Relaxed crystal structures

Pd5Tl (P-62m), relaxed in r2SCAN:
{"group": "P-62m", "cell": {"a": 4.874, "c": 4.665}, "sites": [["Pd", "2c", "1/3", "2/3", 0], ["Pd", "3g", 0.3411, 0, 0.5], ["Tl", "1a", 0, 0, 0]]}

Pd3TlH (Pm-3m), relaxed in r2SCAN:
{"group": "Pm-3m", "cell": {"a": 4.091}, "sites": [["Tl", "1a", 0, 0, 0], ["Pd", "3c", 0, 0.5, 0.5], ["H", "1b", 0.5, 0.5, 0.5]]}

Pd5TlAs (P4/mmm), relaxed in r2SCAN:
{"group": "P4/mmm", "cell": {"a": 4.03, "c": 7.115}, "sites": [["Tl", "1c", 0.5, 0.5, 0], ["Pd", "1a", 0, 0, 0], ["Pd", "4i", 0, 0.5, 0.2928], ["As", "1b", 0, 0, 0.5]]}

Pd6Tl2B (Fm-3m), relaxed in PBE:
{"group": "Fm-3m", "cell": {"a": 8.332}, "sites": [["B", "4a", 0, 0, 0], ["Pd", "24e", 0.2529, 0, 0], ["Tl", "8c", 0.25, 0.25, 0.25]]}

Pd6Tl2B (Fm-3m), relaxed in r2SCAN:
{"group": "Fm-3m", "cell": {"a": 8.261}, "sites": [["B", "4a", 0, 0, 0], ["Pd", "24e", 0.2534, 0, 0], ["Tl", "8c", 0.25, 0.25, 0.25]]}

Pd6BeTl2 (Fm-3m), relaxed in r2SCAN:
{"group": "Fm-3m", "cell": {"a": 8.301}, "sites": [["Be", "4a", 0, 0, 0], ["Pd", "24e", 0.2599, 0, 0], ["Tl", "8c", 0.25, 0.25, 0.25]]}

Pd5Be2Tl (P4/mmm), relaxed in r2SCAN:
{"group": "P4/mmm", "cell": {"a": 3.951, "c": 7.106}, "sites": [["Tl", "1c", 0.5, 0.5, 0], ["Pd", "1a", 0, 0, 0], ["Pd", "4i", 0, 0.5, 0.3044], ["Be", "1b", 0, 0, 0.5], ["Be", "1d", 0.5, 0.5, 0.5]]}

Pd5TlAl2 (P4/mmm), relaxed in r2SCAN:
{"group": "P4/mmm", "cell": {"a": 4.134, "c": 7.195}, "sites": [["Tl", "1c", 0.5, 0.5, 0], ["Pd", "1a", 0, 0, 0], ["Pd", "4i", 0, 0.5, 0.2871], ["Al", "1b", 0, 0, 0.5], ["Al", "1d", 0.5, 0.5, 0.5]]}

TaPd6Tl (P-6m2), relaxed in PBE:
{"group": "P-6m2", "cell": {"a": 5.692, "c": 4.625}, "sites": [["Ta", "1c", "1/3", "2/3", 0], ["Pd", "3j", 0.8361, 0.1639, 0], ["Tl", "1f", "2/3", "1/3", 0.5], ["Pd", "3k", 0.1689, 0.8311, 0.5]]}

HfPd6Tl (P-6m2), relaxed in r2SCAN:
{"group": "P-6m2", "cell": {"a": 5.713, "c": 4.58}, "sites": [["Hf", "1c", "1/3", "2/3", 0], ["Pd", "3j", 0.836, 0.164, 0], ["Tl", "1f", "2/3", "1/3", 0.5], ["Pd", "3k", 0.1667, 0.8333, 0.5]]}

Pd7TlB (F-43m), relaxed in r2SCAN:
{"group": "F-43m", "cell": {"a": 8.134}, "sites": [["B", "4a", 0, 0, 0], ["Pd", "24f", 0.2545, 0, 0], ["Tl", "4c", 0.25, 0.25, 0.25], ["Pd", "4d", 0.75, 0.75, 0.75]]}

Pd5TlSb (P4/mmm), relaxed in r2SCAN:
{"group": "P4/mmm", "cell": {"a": 4.086, "c": 7.394}, "sites": [["Tl", "1c", 0.5, 0.5, 0], ["Pd", "1a", 0, 0, 0], ["Pd", "4i", 0, 0.5, 0.2733], ["Sb", "1b", 0, 0, 0.5]]}

YPd6Tl (Fm-3m), relaxed in r2SCAN:
{"group": "Fm-3m", "cell": {"a": 8.138}, "sites": [["Y", "4a", 0, 0, 0], ["Tl", "4b", 0.5, 0.5, 0.5], ["Pd", "24d", 0, 0.25, 0.25]]}
